Relaxed structures: P63mc InN(10-10) on P4/nmm SrTiN2(001)

3 cells of InN(10-10) on 4 of SrTiN2(001), with [0001] along [110]; the film is strained by +3.2% and −4.2% in the plane and +0.2% along its normal. The learned potential PET-MAD placed the film on the substrate, for up to three pairs of terminations. DFT then relaxed up to 6 Å on each side of the interface, with the rest of the substrate held and the rest of the film rigid, and the same atoms of each slab alone.

The interface (48 In, 96 N, 24 Sr and 24 Ti atoms), relaxed in r2SCAN+rVV10:
192
Lattice="3.877 3.877 0 -7.7541 7.7541 0 0 0 60.48" pbc="T T F"
Sr 0.007 1.942 7.508
Sr -3.87 5.819 7.508
Sr 0.007 5.819 7.508
Sr -3.87 9.696 7.508
N -1.935 3.877 7.665
N 1.942 3.877 7.665
N -5.812 7.754 7.665
N -1.935 7.754 7.665
Ti -1.937 3.88 9.48
Ti 1.94 3.88 9.48
Ti -5.814 7.757 9.48
Ti -1.937 7.757 9.48
N -0.002 0.002 10.14
N 1.935 1.941 10.142
N -3.879 3.879 10.14
N -0.002 3.879 10.14
N -1.942 5.818 10.142
N 1.935 5.818 10.142
N -3.879 7.756 10.14
N -1.942 9.695 10.142
Ti 0 1.94 10.798
Ti -3.877 5.817 10.798
Ti 0 5.817 10.798
Ti -3.877 9.694 10.798
N 0 1.938 12.626
N -3.877 5.816 12.626
N 0 5.816 12.626
N -3.877 9.693 12.626
Sr -1.938 3.877 12.732
Sr 1.938 3.877 12.732
Sr -5.816 7.754 12.732
Sr -1.938 7.754 12.732
Sr 0 1.938 15.222
Sr -3.877 5.816 15.222
Sr 0 5.816 15.222
Sr -3.877 9.693 15.222
N -1.938 3.877 15.329
N 1.938 3.877 15.329
N -5.816 7.754 15.329
N -1.938 7.754 15.329
Ti -1.938 3.877 17.157
Ti 1.938 3.877 17.157
Ti -5.816 7.754 17.157
Ti -1.938 7.754 17.157
N 0 0 17.823
N -1.939 1.939 17.823
N 1.938 1.939 17.823
N -3.877 3.877 17.823
N 0 3.877 17.823
N -5.816 5.816 17.823
N -1.938 5.816 17.823
N -3.877 7.754 17.823
Ti 0 1.938 18.49
Ti -3.877 5.816 18.49
Ti 0 5.816 18.49
Ti -3.877 9.693 18.49
N 0 1.938 20.318
N -3.877 5.816 20.318
N 0 5.816 20.318
N -3.877 9.693 20.318
Sr -1.938 3.877 20.424
Sr 1.938 3.877 20.424
Sr -5.816 7.754 20.424
Sr -1.938 7.754 20.424
Sr 0 1.938 22.914
Sr -3.877 5.816 22.914
Sr 0 5.816 22.914
Sr -3.877 9.693 22.914
N -1.938 3.877 23.021
N 1.938 3.877 23.021
N -5.816 7.754 23.021
N -1.938 7.754 23.021
Ti -1.929 3.886 24.825
Ti 1.952 3.881 24.85
Ti -5.832 7.737 24.845
Ti -1.933 7.766 24.85
N 1.903 1.928 25.412
N -3.886 7.717 25.413
N -1.893 1.96 25.526
N -3.854 3.921 25.526
N 0.014 3.872 25.466
N -1.942 5.829 25.466
N -0.004 0.011 25.628
N -5.803 5.81 25.629
Ti 0.006 5.821 26.123
Ti 0.028 1.971 26.203
Ti -3.842 5.841 26.204
Ti -3.938 9.63 26.167
Sr -1.951 3.86 27.941
N -0.032 5.781 27.877
N -4.06 9.509 27.91
N 0.044 2.109 28.085
N -3.703 5.856 28.086
Sr -5.984 7.583 28.101
Sr 1.962 3.973 28.2
Sr -1.84 7.776 28.203
In -0.373 2.571 30.337
In -3.235 5.434 30.338
N 1.932 5.046 30.476
N -0.758 7.738 30.476
N -3.069 10.489 30.642
N -1.371 4.436 31.103
In 0.18 5.985 31.217
In -5.542 8.016 31.211
N 1.296 2.074 31.598
In 2.889 3.515 31.559
N -3.731 7.102 31.6
In -2.289 8.694 31.562
In -1.73 4.075 33.3
N 0.621 6.425 33.39
In 0.83 1.593 33.68
N 3.239 3.907 33.65
In -4.211 6.635 33.681
N -1.897 9.043 33.652
N -0.074 3.311 34.516
In 1.484 4.811 34.518
N -2.493 5.73 34.516
In -0.993 7.287 34.519
N -5.154 8.405 34.511
In -3.624 9.935 34.553
In -0.404 2.815 36.6
N 1.949 5.168 36.608
In -2.989 5.399 36.6
N -0.636 7.753 36.608
In -5.574 7.984 36.6
N -3.221 10.337 36.608
N 1.302 1.938 37.597
In 2.827 3.461 37.605
N -1.282 4.522 37.597
In 0.242 6.046 37.605
N -3.867 7.107 37.597
In -2.342 8.63 37.605
In 0.888 1.523 39.674
N 3.241 3.876 39.682
In -1.696 4.107 39.674
N 0.656 6.46 39.682
In -4.281 6.692 39.674
N -1.928 9.045 39.682
N 0.01 3.23 40.671
In 1.535 4.753 40.679
N -2.575 5.815 40.671
In -1.05 7.338 40.679
N -5.159 8.399 40.671
In -3.635 9.923 40.679
In -0.404 2.815 42.747
In -2.989 5.399 42.747
In -5.574 7.984 42.747
N 1.949 5.168 42.755
N -0.636 7.753 42.755
N -3.221 10.337 42.755
N 1.302 1.938 43.745
N -1.282 4.522 43.745
N -3.867 7.107 43.745
In 2.827 3.461 43.753
In 0.242 6.046 43.753
In -2.342 8.63 43.753
In 0.888 1.523 45.821
N 3.241 3.876 45.829
In -1.696 4.107 45.821
N 0.656 6.46 45.829
In -4.281 6.692 45.821
N -1.928 9.045 45.829
N 0.01 3.23 46.819
In 1.535 4.753 46.827
N -2.575 5.815 46.819
In -1.05 7.338 46.827
N -5.159 8.399 46.819
In -3.635 9.923 46.827
In -0.392 2.824 48.903
N 1.958 5.173 48.903
In -2.977 5.408 48.903
N -0.626 7.758 48.903
In -5.561 7.993 48.903
N -3.211 10.342 48.903
In 2.821 3.451 49.843
In 0.237 6.035 49.843
In -2.348 8.62 49.843
N 1.302 1.932 49.891
N -1.283 4.516 49.891
N -3.868 7.101 49.891
In 0.906 1.535 52.03
N 3.268 3.893 51.961
In -1.679 4.119 52.03
N 0.683 6.477 51.961
In -4.263 6.704 52.03
N -1.901 9.062 51.961
In 1.438 4.646 52.702
In -1.146 7.231 52.702
In -3.731 9.816 52.702
N 0.001 3.214 52.948
N -2.584 5.799 52.948
N -5.169 8.383 52.948

The strained slab of P63mc InN(10-10) alone (48 In and 48 N atoms), relaxed in r2SCAN+rVV10:
96
Lattice="3.877 3.877 0 -7.7541 7.7541 0 0 0 35.84" pbc="T T F"
N 1.978 5.185 6.691
N -0.607 7.77 6.691
N -3.192 10.354 6.691
In -0.457 2.75 6.91
In -3.042 5.334 6.91
In -5.626 7.919 6.91
In 2.886 3.509 7.603
In 0.301 6.093 7.603
In -2.283 8.678 7.603
N 1.37 1.992 7.675
N -1.215 4.576 7.675
N -3.8 7.161 7.675
N 3.282 3.907 9.747
N 0.697 6.491 9.747
N -1.888 9.076 9.747
In 0.924 1.549 9.782
In -1.66 4.133 9.782
In -4.245 6.718 9.782
N 0.061 3.27 10.732
In 1.589 4.799 10.727
N -2.523 5.855 10.732
In -0.995 7.383 10.727
N -5.108 8.44 10.732
In -3.58 9.968 10.727
In -0.361 2.851 12.806
N 1.992 5.204 12.814
In -2.946 5.436 12.806
N -0.593 7.789 12.814
In -5.53 8.021 12.806
N -3.178 10.374 12.814
N 1.346 1.974 13.804
In 2.87 3.497 13.812
N -1.239 4.559 13.804
In 0.286 6.082 13.812
N -3.824 7.143 13.804
In -2.299 8.667 13.812
In 0.931 1.559 15.88
N 3.284 3.912 15.888
In -1.653 4.144 15.88
N 0.699 6.497 15.888
In -4.238 6.728 15.88
N -1.885 9.082 15.888
N 0.053 3.266 16.878
In 1.578 4.79 16.886
N -2.531 5.851 16.878
In -1.007 7.374 16.886
N -5.116 8.436 16.878
In -3.591 9.959 16.886
In -0.361 2.851 18.954
N 1.992 5.204 18.962
In -2.946 5.436 18.954
N -0.593 7.789 18.962
In -5.53 8.021 18.954
N -3.178 10.374 18.962
N 1.346 1.974 19.951
In 2.87 3.497 19.959
N -1.239 4.559 19.951
In 0.286 6.082 19.959
N -3.824 7.143 19.951
In -2.299 8.667 19.959
In 0.931 1.559 22.028
N 3.284 3.912 22.036
In -1.653 4.144 22.028
N 0.699 6.497 22.036
In -4.238 6.728 22.028
N -1.885 9.082 22.036
N 0.053 3.266 23.025
In 1.578 4.79 23.033
N -2.531 5.851 23.025
In -1.007 7.374 23.033
N -5.116 8.436 23.025
In -3.591 9.959 23.033
In -0.349 2.86 25.11
N 2.002 5.209 25.109
In -2.933 5.445 25.11
N -0.583 7.794 25.109
In -5.518 8.029 25.11
N -3.168 10.379 25.109
In 2.865 3.487 26.05
In 0.28 6.072 26.05
In -2.305 8.656 26.05
N 1.345 1.968 26.097
N -1.24 4.553 26.097
N -3.825 7.138 26.097
In 0.949 1.571 28.237
N 3.311 3.929 28.168
In -1.635 4.156 28.237
N 0.727 6.514 28.168
In -4.22 6.741 28.237
N -1.858 9.098 28.168
In 1.481 4.683 28.909
In -1.103 7.268 28.909
In -3.688 9.852 28.909
N 0.044 3.25 29.154
N -2.541 5.835 29.154
N -5.125 8.42 29.154
